Relaxed structures from a DFT study of an adlayer of cod on Al-terminated θ-CuAl2(001)

They can include metastable forms and reference structures, such as a clean host or a free molecule. Learned potentials proposed many of the starting structures, and made any amorphous part.

A slab (Al64C56Cu24H84), relaxed in rev-vdW-DF2 with the first 48 atoms held:
228
Lattice="12.0884 0 0 0 12.0884 0 0 0 27.5" pbc="T T F"
Al 3.979 0.957 6
Al 10.023 0.957 6
Al 0.957 2.065 6
Al 7.001 2.065 6
Al 5.088 3.979 6
Al 11.132 3.979 6
Al 2.065 5.088 6
Al 8.11 5.088 6
Al 3.979 7.001 6
Al 10.023 7.001 6
Al 0.957 8.11 6
Al 7.001 8.11 6
Al 5.088 10.023 6
Al 11.132 10.023 6
Al 2.065 11.132 6
Al 8.11 11.132 6
Cu 0 0 7.218
Cu 6.044 0 7.218
Cu 3.022 3.022 7.218
Cu 9.066 3.022 7.218
Cu 0 6.044 7.218
Cu 6.044 6.044 7.218
Cu 3.022 9.066 7.218
Cu 9.066 9.066 7.218
Al 2.065 0.957 8.435
Al 8.11 0.957 8.435
Al 5.088 2.065 8.435
Al 11.132 2.065 8.435
Al 0.957 3.979 8.435
Al 7.001 3.979 8.435
Al 3.979 5.088 8.435
Al 10.023 5.088 8.435
Al 2.065 7.001 8.435
Al 8.11 7.001 8.435
Al 5.088 8.11 8.435
Al 11.132 8.11 8.435
Al 0.957 10.023 8.435
Al 7.001 10.023 8.435
Al 3.979 11.132 8.435
Al 10.023 11.132 8.435
Cu 0 0 9.653
Cu 6.044 0 9.653
Cu 3.022 3.022 9.653
Cu 9.066 3.022 9.653
Cu 0 6.044 9.653
Cu 6.044 6.044 9.653
Cu 3.022 9.066 9.653
Cu 9.066 9.066 9.653
Al 9.916 0.906 10.688
Al 9.971 7 10.727
Al 6.957 2.074 10.782
Al 11.144 4.007 10.777
Al 8.044 5.102 10.805
Al 2.146 5.161 10.764
Al 5.13 9.942 10.819
Al 11.191 9.98 10.816
Al 2.073 11.17 10.782
Al 4.055 1.075 10.914
Al 1.033 2.098 10.869
Al 5.096 4.019 10.949
Al 4.003 7.065 10.865
Al 0.972 8.059 10.906
Al 7.017 8.056 10.939
Al 8.038 11.077 10.861
Cu 0.092 0.06 12.1
Cu 9.009 3.047 12.069
Cu 12.082 6.071 12.09
Cu 8.987 9.03 12.137
Cu 6.045 12.033 12.124
Cu 3.09 3.084 12.177
Cu 5.968 6.117 12.204
Cu 2.861 9.089 12.158
Al 11.135 2.18 12.786
Al 3.848 11.265 12.832
Al 9.935 11.341 12.795
Al 9.845 5.346 12.891
Al 0.949 4.081 13.038
Al 11.12 8.186 13.006
Al 7.2 4.218 13.341
Al 6.883 9.913 13.275
Al 1.984 1.188 13.45
Al 7.494 1.491 13.392
Al 3.805 5.182 13.428
Al 4.46 7.815 13.493
Al 1.113 10.365 13.463
Al 1.691 7.052 13.748
Al 4.994 2.679 13.919
Al 7.871 6.854 13.856
H 11.535 1.926 14.611
C 0.044 2.89 14.623
C 9.323 11.706 14.64
H 3.623 10.517 14.734
H 8.729 10.781 14.741
C 3.101 11.515 14.771
H 2.155 3.158 14.862
H 4.973 0.396 15.003
C 8.465 0.795 15.011
H 10.779 4.547 15.002
C 11.62 8.425 14.996
C 1.41 2.363 15.064
H 9.634 7.681 15.085
H 11.275 10.904 15.057
H 0.019 9.384 15.203
C 6.192 9.572 15.241
H 9.162 1.596 15.284
H 9.008 3.326 15.284
C 7.467 4.734 15.314
H 11.962 6.357 15.274
H 6.066 7.491 15.254
C 5.331 8.32 15.267
H 5.584 10.48 15.342
C 1.722 11.141 15.3
H 11.087 0.483 15.435
C 4.251 4.753 15.437
C 0.433 7.296 15.446
H 9.732 9.376 15.376
H 1.086 12.028 15.425
C 10.562 11.612 15.501
C 4.025 0.308 15.575
H 3.633 1.312 15.65
C 11.283 3.746 15.588
H 6.417 4.661 15.576
H 5.101 5.435 15.567
C 10.235 8.44 15.616
C 4.517 3.32 15.839
C 7.935 6.078 15.8
H 2.817 6.264 15.798
H 6.543 1.119 15.897
H 7.512 2.711 15.887
H 10.48 3.092 15.915
C 8.179 3.568 15.949
H 9.034 6.045 15.897
H 3.515 2.911 15.973
H 7.107 11.592 16.006
C 7.443 0.529 16.13
H 2.242 4.643 16.074
H 3.37 8.115 16.109
H 8.111 10.111 16.061
C 3.103 5.303 16.232
H 7.664 8.474 16.267
C 7.267 9.484 16.339
C 4.403 8.01 16.468
H 0.885 9.605 16.535
H 2.615 9.629 16.46
C 1.513 2.064 16.566
H 4.539 6.944 16.618
C 1.743 10.278 16.574
H 11.498 1.52 16.674
H 0.79 4.693 16.708
H 2.283 1.317 16.757
H 4.305 10.741 16.814
C 11.83 4.428 16.855
H 11.314 5.392 16.905
H 1.494 6.304 16.918
C 1.023 7.27 16.888
H 1.847 7.978 16.943
H 9.537 10.443 16.927
C 4.378 11.818 16.945
H 6.308 3.319 17.045
C 10.353 11.166 16.95
H 5.38 1.846 17.067
C 5.292 2.932 17.108
H 1.894 2.956 17.075
H 10.441 6.997 17.132
C 10.049 8.021 17.085
H 5.436 12.021 17.101
C 7.278 6.359 17.172
H 6.813 7.342 17.21
H 8.971 7.928 17.206
H 11.235 10.578 17.22
C 0.276 1.595 17.336
H 9.488 4.538 17.316
H 6.426 5.669 17.272
C 8.817 3.672 17.363
H 9.468 2.79 17.455
C 7.685 0.844 17.619
H 0.444 0.585 17.702
H 7.418 1.891 17.75
C 3.378 5.481 17.764
C 6.999 9.897 17.836
H 6.224 10.665 17.835
H 4.466 5.505 17.913
C 4.371 8.602 17.913
H 4.278 9.688 17.916
H 3.013 6.461 18.078
C 1.667 10.718 18.06
C 10.07 12.074 18.101
C 3.683 0.157 18.197
H 6.898 0.339 18.21
C 11.685 3.778 18.206
H 9.192 6.147 18.232
H 7.912 10.398 18.184
C 0.406 7.265 18.33
H 3.413 8.253 18.329
C 10.539 8.741 18.299
H 0.625 10.963 18.312
C 8.95 0.653 18.379
C 11.963 2.501 18.456
C 8.124 6.196 18.474
H 11.902 6.346 18.467
C 4.908 3.254 18.598
H 1.828 9.78 18.626
C 8.072 3.778 18.663
C 2.78 4.451 18.656
C 2.544 11.75 18.679
H 4.203 0.902 18.797
H 9.896 9.487 18.77
H 10.844 0.018 18.875
H 5.416 4.191 18.866
C 5.437 8.277 18.91
C 11.68 8.386 18.884
C 6.614 8.907 18.893
C 3.483 3.378 19.024
H 11.353 4.427 19.024
H 1.747 4.576 18.983
H 1.284 7.118 18.982
H 8.005 7.074 19.113
H 5.42 2.488 19.205
H 7.845 2.874 19.228
C 7.79 4.957 19.222
H 8.938 1.172 19.346
H 11.862 2.102 19.47
H 2.192 0.037 19.648
H 3.027 2.611 19.656
H 5.213 7.546 19.694
H 7.339 8.73 19.691
H 11.993 8.849 19.824
H 7.315 5.016 20.205

A slab (Al64C64Cu24H96), relaxed in rev-vdW-DF2 with the first 48 atoms held:
248
Lattice="12.0884 0 0 0 12.0884 0 0 0 27.5" pbc="T T F"
Al 3.979 0.957 6
Al 10.023 0.957 6
Al 0.957 2.065 6
Al 7.001 2.065 6
Al 5.088 3.979 6
Al 11.132 3.979 6
Al 2.065 5.088 6
Al 8.11 5.088 6
Al 3.979 7.001 6
Al 10.023 7.001 6
Al 0.957 8.11 6
Al 7.001 8.11 6
Al 5.088 10.023 6
Al 11.132 10.023 6
Al 2.065 11.132 6
Al 8.11 11.132 6
Cu 0 0 7.218
Cu 6.044 0 7.218
Cu 3.022 3.022 7.218
Cu 9.066 3.022 7.218
Cu 0 6.044 7.218
Cu 6.044 6.044 7.218
Cu 3.022 9.066 7.218
Cu 9.066 9.066 7.218
Al 2.065 0.957 8.435
Al 8.11 0.957 8.435
Al 5.088 2.065 8.435
Al 11.132 2.065 8.435
Al 0.957 3.979 8.435
Al 7.001 3.979 8.435
Al 3.979 5.088 8.435
Al 10.023 5.088 8.435
Al 2.065 7.001 8.435
Al 8.11 7.001 8.435
Al 5.088 8.11 8.435
Al 11.132 8.11 8.435
Al 0.957 10.023 8.435
Al 7.001 10.023 8.435
Al 3.979 11.132 8.435
Al 10.023 11.132 8.435
Cu 0 0 9.653
Cu 6.044 0 9.653
Cu 3.022 3.022 9.653
Cu 9.066 3.022 9.653
Cu 0 6.044 9.653
Cu 6.044 6.044 9.653
Cu 3.022 9.066 9.653
Cu 9.066 9.066 9.653
Al 3.934 0.878 10.727
Al 9.978 0.878 10.727
Al 0.911 2.147 10.726
Al 6.955 2.147 10.726
Al 3.934 6.923 10.727
Al 9.978 6.923 10.727
Al 0.911 8.191 10.726
Al 6.955 8.191 10.726
Al 5.046 4.048 10.887
Al 11.09 4.048 10.887
Al 2.024 5.022 10.887
Al 8.068 5.022 10.887
Al 5.046 10.093 10.887
Al 11.09 10.093 10.887
Al 2.024 11.066 10.887
Al 8.068 11.066 10.887
Cu 3.046 3.056 12.131
Cu 9.091 3.056 12.131
Cu 0.025 6.018 12.131
Cu 6.069 6.018 12.131
Cu 3.047 9.1 12.131
Cu 9.091 9.1 12.131
Cu 0.025 12.062 12.131
Cu 6.069 12.062 12.131
Al 2.228 0.864 12.819
Al 8.272 0.864 12.819
Al 5.25 2.166 12.82
Al 11.295 2.166 12.82
Al 2.228 6.908 12.819
Al 8.272 6.908 12.819
Al 5.251 8.21 12.82
Al 11.295 8.21 12.82
Al 1.189 3.982 13.511
Al 7.233 3.982 13.511
Al 4.211 5.094 13.511
Al 10.255 5.094 13.511
Al 1.189 10.026 13.511
Al 7.233 10.026 13.511
Al 4.211 11.139 13.511
Al 10.255 11.139 13.511
H 1.554 0.366 14.626
H 7.598 0.366 14.626
H 4.576 2.667 14.626
H 10.621 2.667 14.626
H 1.554 6.411 14.626
H 7.598 6.411 14.626
H 4.577 8.712 14.626
H 10.621 8.712 14.626
C 5.598 3.089 14.755
C 11.643 3.089 14.755
C 2.576 5.989 14.754
C 8.621 5.989 14.754
C 5.599 9.134 14.755
C 11.643 9.134 14.755
C 2.576 12.033 14.754
C 8.621 12.033 14.754
H 0.15 1.127 15.064
H 6.194 1.127 15.064
H 3.171 1.908 15.062
H 9.215 1.908 15.062
H 3.103 3.877 15.126
H 9.147 3.877 15.126
H 0.081 5.202 15.125
H 6.125 5.202 15.124
H 0.149 7.171 15.065
H 6.193 7.171 15.065
H 3.171 7.952 15.062
H 9.216 7.952 15.062
H 3.104 9.921 15.126
H 9.148 9.921 15.126
H 0.081 11.246 15.124
H 6.126 11.246 15.124
C 5.269 4.524 15.198
C 11.313 4.524 15.198
C 2.246 4.555 15.199
C 8.29 4.555 15.199
C 2.247 10.599 15.198
C 5.269 10.568 15.198
C 8.291 10.599 15.198
C 11.313 10.568 15.198
H 4.362 0.755 15.562
H 10.406 0.755 15.562
C 3.296 0.97 15.634
C 9.34 0.97 15.634
C 0.274 2.066 15.635
C 6.318 2.066 15.635
H 1.34 2.281 15.563
H 7.385 2.281 15.563
H 4.362 6.799 15.562
H 10.407 6.799 15.562
C 3.296 7.014 15.633
C 9.34 7.014 15.633
C 0.274 8.11 15.635
C 6.318 8.11 15.635
H 1.34 8.325 15.563
H 7.384 8.325 15.563
H 0.855 3.814 16.627
H 6.899 3.814 16.627
C 4.671 4.53 16.618
C 10.716 4.53 16.618
C 1.649 4.551 16.618
C 7.693 4.551 16.618
H 3.877 5.266 16.626
H 9.922 5.266 16.626
H 0.855 9.858 16.627
H 6.899 9.858 16.627
C 1.65 10.595 16.618
C 4.672 10.574 16.618
C 7.694 10.595 16.618
C 10.716 10.574 16.618
H 3.878 11.311 16.626
H 9.922 11.311 16.626
H 4.144 3.58 16.657
H 10.188 3.58 16.657
H 1.122 5.501 16.657
H 7.166 5.501 16.657
H 4.145 9.624 16.657
H 10.189 9.624 16.657
H 1.123 11.545 16.657
H 7.167 11.545 16.657
H 5.2 0.832 17.008
H 11.244 0.832 17.008
H 2.178 2.205 17.006
H 8.222 2.205 17.006
H 5.2 6.876 17.008
H 11.244 6.876 17.008
H 2.178 8.249 17.006
H 8.222 8.249 17.006
C 2.978 1.468 17.077
C 9.022 1.468 17.077
C 6 1.569 17.078
C 12.044 1.569 17.078
C 2.978 7.512 17.076
C 9.022 7.512 17.076
C 6 7.613 17.078
C 12.044 7.613 17.078
H 0.812 0.922 17.285
H 6.856 0.922 17.285
H 3.834 2.115 17.283
H 9.878 2.115 17.283
H 0.812 6.966 17.286
H 6.856 6.967 17.286
H 3.834 8.159 17.283
H 9.878 8.159 17.283
C 2.274 4.39 18.037
C 8.318 4.39 18.037
C 5.296 4.692 18.037
C 11.34 4.691 18.037
C 2.274 10.434 18.037
C 8.318 10.434 18.037
C 5.296 10.736 18.037
C 11.34 10.736 18.037
H 3.181 3.788 18.103
H 9.225 3.788 18.103
H 0.159 5.293 18.103
H 6.203 5.293 18.103
H 3.181 9.832 18.103
H 9.226 9.832 18.103
H 0.159 11.338 18.103
H 6.204 11.338 18.103
C 2.763 0.817 18.411
C 8.808 0.817 18.411
C 5.786 2.22 18.412
C 11.83 2.22 18.412
C 2.764 6.862 18.411
C 8.808 6.862 18.411
C 5.785 8.265 18.412
C 11.829 8.265 18.412
H 1.564 3.777 18.606
H 7.608 3.777 18.606
H 4.585 5.305 18.605
H 10.63 5.305 18.605
H 1.564 9.82 18.606
H 7.608 9.82 18.606
H 4.586 11.35 18.605
H 10.63 11.35 18.605
C 5.489 3.453 18.832
C 11.533 3.453 18.832
C 2.467 5.629 18.831
C 8.512 5.629 18.831
C 5.489 9.498 18.832
C 11.533 9.498 18.832
C 2.467 11.673 18.831
C 8.511 11.673 18.831
H 5.879 1.461 19.2
H 11.924 1.461 19.2
H 2.857 1.577 19.198
H 8.901 1.577 19.198
H 5.878 7.506 19.2
H 11.923 7.506 19.2
H 2.858 7.621 19.198
H 8.902 7.621 19.198
H 5.402 3.586 19.918
H 11.446 3.586 19.918
H 2.38 5.497 19.918
H 8.424 5.497 19.918
H 5.401 9.631 19.918
H 11.445 9.631 19.918
H 2.379 11.54 19.918
H 8.423 11.54 19.918

A slab (Al64C64Cu24H96), relaxed in rev-vdW-DF2 with the first 48 atoms held:
248
Lattice="12.0884 0 0 0 12.0884 0 0 0 27.5" pbc="T T F"
Al 3.979 0.957 6
Al 10.023 0.957 6
Al 0.957 2.065 6
Al 7.001 2.065 6
Al 5.088 3.979 6
Al 11.132 3.979 6
Al 2.065 5.088 6
Al 8.11 5.088 6
Al 3.979 7.001 6
Al 10.023 7.001 6
Al 0.957 8.11 6
Al 7.001 8.11 6
Al 5.088 10.023 6
Al 11.132 10.023 6
Al 2.065 11.132 6
Al 8.11 11.132 6
Cu 0 0 7.218
Cu 6.044 0 7.218
Cu 3.022 3.022 7.218
Cu 9.066 3.022 7.218
Cu 0 6.044 7.218
Cu 6.044 6.044 7.218
Cu 3.022 9.066 7.218
Cu 9.066 9.066 7.218
Al 2.065 0.957 8.435
Al 8.11 0.957 8.435
Al 5.088 2.065 8.435
Al 11.132 2.065 8.435
Al 0.957 3.979 8.435
Al 7.001 3.979 8.435
Al 3.979 5.088 8.435
Al 10.023 5.088 8.435
Al 2.065 7.001 8.435
Al 8.11 7.001 8.435
Al 5.088 8.11 8.435
Al 11.132 8.11 8.435
Al 0.957 10.023 8.435
Al 7.001 10.023 8.435
Al 3.979 11.132 8.435
Al 10.023 11.132 8.435
Cu 0 0 9.653
Cu 6.044 0 9.653
Cu 3.022 3.022 9.653
Cu 9.066 3.022 9.653
Cu 0 6.044 9.653
Cu 6.044 6.044 9.653
Cu 3.022 9.066 9.653
Cu 9.066 9.066 9.653
Al 4.02 0.929 10.748
Al 10.015 0.945 10.755
Al 5.144 3.951 10.824
Al 2.071 5.086 10.777
Al 4.004 6.968 10.759
Al 7.043 8.135 10.784
Al 0.88 8.217 10.771
Al 5.165 10.042 10.815
Al 2.102 11.129 10.787
Al 8.147 11.15 10.814
Al 7.08 2.022 10.912
Al 0.922 2.096 10.872
Al 11.126 3.981 10.878
Al 8.172 5.125 10.882
Al 11.074 10.074 10.9
Al 10.014 7.105 10.983
Cu 3.093 9.157 12.046
Cu 0.06 11.99 12.048
Cu 3 3.086 12.092
Cu 6.098 6.052 12.102
Cu 12.05 6.147 12.097
Cu 9.055 2.984 12.169
Cu 9.112 9.287 12.233
Cu 6.296 12.069 12.213
Al 2.235 6.946 12.724
Al 2.349 0.828 12.838
Al 5.177 2.086 12.942
Al 5.276 8.193 12.899
Al 11.107 1.798 13.09
Al 0.932 4.115 13.15
Al 10.049 5.044 13.155
Al 8.072 7.363 13.243
Al 4.176 4.946 13.288
Al 11.304 8.264 13.268
Al 7.178 4.241 13.351
Al 1.252 10.188 13.379
Al 4.456 10.932 13.392
Al 10.377 11.13 13.67
Al 8.463 1.189 13.87
Al 7.759 10.731 13.863
C 2.578 6.112 14.53
H 0.999 0.584 14.565
H 1.802 5.333 14.568
H 2.14 8.252 14.581
C 2.032 0.238 14.746
C 5.508 2.782 14.835
H 3.987 8.347 14.815
C 5.032 8.685 14.838
C 11.624 2.476 14.909
H 10.634 2.962 14.954
H 4.546 3.281 14.958
H 10.118 8.488 15.05
H 2.925 10.371 15.038
H 5.188 0.651 15.058
H 3.01 2.102 15.096
C 0.592 3.555 15.077
C 9.61 5.612 15.055
H 7.562 6.065 15.102
H 10.571 6.157 15.142
C 8.491 6.637 15.08
H 0.88 7.212 15.129
H 1.559 3.048 15.174
C 6.655 3.718 15.209
C 3.788 5.485 15.164
C 1.958 7.334 15.188
C 5.058 10.153 15.178
H 6.114 10.429 15.162
C 1.961 10.872 15.172
H 4.559 6.241 15.286
H 6.149 6.949 15.302
C 11.113 8.866 15.336
H 11.955 10.837 15.297
H 6.703 1.306 15.447
H 7.528 3.064 15.37
C 10.996 10.359 15.514
C 5.647 1.494 15.606
H 11.202 0.514 15.671
H 3.75 0.696 15.726
C 2.795 1.178 15.662
C 5.885 7.886 15.803
H 6.681 11.791 15.833
H 9.562 0.588 15.891
H 6.818 8.442 15.878
H 8.644 8.58 15.923
C 7.726 11.528 15.949
C 8.488 0.749 15.988
C 11.684 1.435 16.013
H 9.928 3.733 16.01
H 0.924 5.43 16.099
H 0.621 1.161 16.178
C 9.425 4.668 16.243
H 11.417 4.839 16.155
H 11.699 7.016 16.234
H 2.49 4.242 16.253
H 8.39 4.394 16.276
C 0.346 4.513 16.264
H 5.452 5.05 16.325
C 8.731 7.554 16.303
H 4.125 3.766 16.43
C 6.417 4.595 16.437
C 3.48 4.65 16.416
H 7.087 5.453 16.404
H 3.572 7.737 16.415
H 9.786 7.401 16.458
C 2.501 7.762 16.55
H 3.785 11.29 16.457
C 11.669 8.065 16.553
H 0.611 8.355 16.636
H 2.261 8.819 16.596
H 3.719 9.599 16.626
H 0.694 9.959 16.621
C 4.42 10.416 16.55
C 1.423 10.752 16.619
H 0.82 11.648 16.726
H 8.779 2.618 16.908
H 8.518 9.795 16.878
H 9.723 11.377 16.893
H 1.573 2.356 17.035
H 6.828 9.919 16.966
C 10.526 10.661 16.974
C 5.347 1.223 17.101
C 2.446 1.707 17.077
H 7.19 2.084 17.094
H 10.433 2.706 17.14
H 4.599 6.725 17.053
C 7.739 10.499 17.093
H 4.472 0.59 17.161
C 8.206 1.732 17.153
H 3.261 2.422 17.249
C 5.446 7.383 17.197
C 11.039 1.831 17.337
H 10.048 9.735 17.289
H 6.152 0.545 17.409
H 10.336 1.042 17.537
H 6.229 6.666 17.452
H 10.724 5.718 17.613
C 9.889 5.027 17.689
C 0.659 4.301 17.784
C 8.22 7.699 17.755
H 7.266 8.206 17.82
C 6.581 4.186 17.911
H 1.738 4.255 17.864
C 3.571 5.087 17.908
C 2.214 7.236 17.919
C 2.07 10.59 18.015
C 5.001 10.551 17.968
H 5.938 11.079 17.996
H 7.619 3.881 18.093
H 10.334 4.119 18.103
C 11.274 7.862 18.067
H 8.897 8.479 18.145
H 2.9 9.89 18.111
H 0.435 5.28 18.229
H 4.608 5.298 18.186
H 10.298 7.408 18.198
H 0.042 11.74 18.195
C 5.192 2.094 18.293
H 11.949 7.028 18.317
C 11.242 11.113 18.285
C 2.39 0.998 18.395
H 3.38 4.162 18.477
H 6.532 5.138 18.454
C 2.726 6.158 18.504
C 5.209 8.08 18.493
H 4.349 11.263 18.492
C 11.744 2.129 18.611
H 1.676 7.926 18.57
H 1.303 10.061 18.596
C 7.946 10.734 18.64
C 8.477 1.515 18.691
C 5.697 3.264 18.651
C 0.267 3.29 18.804
C 8.993 5.524 18.78
C 8.28 6.649 18.8
C 5.06 9.358 18.839
H 9.004 10.943 18.805
C 2.327 11.815 18.799
H 10.543 11.81 18.768
H 9.379 0.919 18.858
H 4.64 1.561 19.073
H 8.735 2.511 19.087
H 7.781 9.738 19.071
H 2.466 1.732 19.204
C 11.433 8.771 19.24
H 5.181 7.354 19.318
C 11.449 10.099 19.349
H 11.635 1.437 19.45
C 7.188 11.681 19.528
C 7.445 0.899 19.579
H 2.524 6.026 19.575
H 5.491 3.581 19.683
H 8.967 4.897 19.68
H 7.718 6.893 19.71
H 0.678 3.523 19.796
H 4.939 9.562 19.91
H 2.383 11.648 19.884
H 11.538 8.2 20.172
H 6.458 11.251 20.22
H 6.942 1.527 20.315
H 11.597 10.522 20.351
